Relaxed structures from a DFT study of the reaction O2* → 2 O* on Ru/Si-terminated CsCl-type RuSi(110) precovered with 13.4 O per nm²

They can include metastable forms and reference structures, such as a clean host or a free molecule. Learned potentials proposed many of the starting structures, and made any amorphous part.

A slab (O13Ru32Si32), relaxed in rev-vdW-DF2 with the first 32 atoms held:
77
Lattice="10.1525 0 0 -3.3842 9.5719 0 0 0 22.5" pbc="T T F"
Ru 0.846 1.196 6
Si 3.384 1.196 6
Ru 5.922 1.196 6
Si 8.46 1.196 6
Si 0 3.59 6
Ru 2.538 3.59 6
Si 5.076 3.59 6
Ru 7.614 3.59 6
Ru -0.846 5.982 6
Si 1.692 5.982 6
Ru 4.23 5.982 6
Si 6.768 5.982 6
Si -1.692 8.375 6
Ru 0.846 8.375 6
Si 3.384 8.375 6
Ru 5.922 8.375 6
Si 0 0 8.072
Ru 2.538 0 8.072
Si 5.076 0 8.072
Ru 7.614 0 8.072
Ru -0.846 2.393 8.072
Si 1.692 2.393 8.072
Ru 4.23 2.393 8.072
Si 6.768 2.393 8.072
Si -1.692 4.786 8.072
Ru 0.846 4.786 8.072
Si 3.384 4.786 8.072
Ru 5.922 4.786 8.072
Ru -2.538 7.179 8.072
Si 0 7.179 8.072
Ru 2.538 7.179 8.072
Si 5.076 7.179 8.072
Ru 5.9 1.194 10.045
Ru 2.522 3.598 10.034
Ru 7.61 3.585 10.037
Ru -0.822 5.971 10.004
Ru 0.863 8.372 10
Ru 5.859 8.358 10.041
Ru 0.821 1.135 10.057
Si 8.408 1.213 10.11
Si 0 3.598 10.099
Si 1.703 6.045 10.146
Ru 4.237 5.998 10.061
Si 3.325 8.395 10.119
Si 3.396 1.298 10.23
Si 5.097 3.604 10.186
Si 6.844 5.971 10.157
Si -1.639 8.368 10.154
Ru -0.79 2.367 12.024
Ru 0.834 4.794 12.017
Ru -2.494 7.246 12.021
Ru -0.71 9.558 12.037
Ru 5.887 4.913 12.133
Ru 4.214 9.55 12.073
Ru 4.308 2.512 12.247
Ru 2.571 7.184 12.184
Si 5.286 7.33 12.223
Si 0.37 0.226 12.525
O 0.684 6.68 12.814
O -0.816 4.15 13.006
O 7.778 1.708 13.096
O 2.507 9.031 13.085
Si 7.987 5.082 13.237
O 4.298 4.372 13.254
O 6.185 8.621 13.341
Si 2.137 2.358 13.382
Si 2.91 5.217 13.503
Si 6.394 2.502 13.582
Si 4.655 0.526 13.748
O 0.743 1.47 13.7
O 1.864 3.933 13.962
O -1.569 6.481 13.987
O 6.995 3.994 14.137
O 0.16 8.822 14.061
O 3.418 1.76 14.26
Si 0.065 7.101 14.373
O 5.804 1.398 14.679
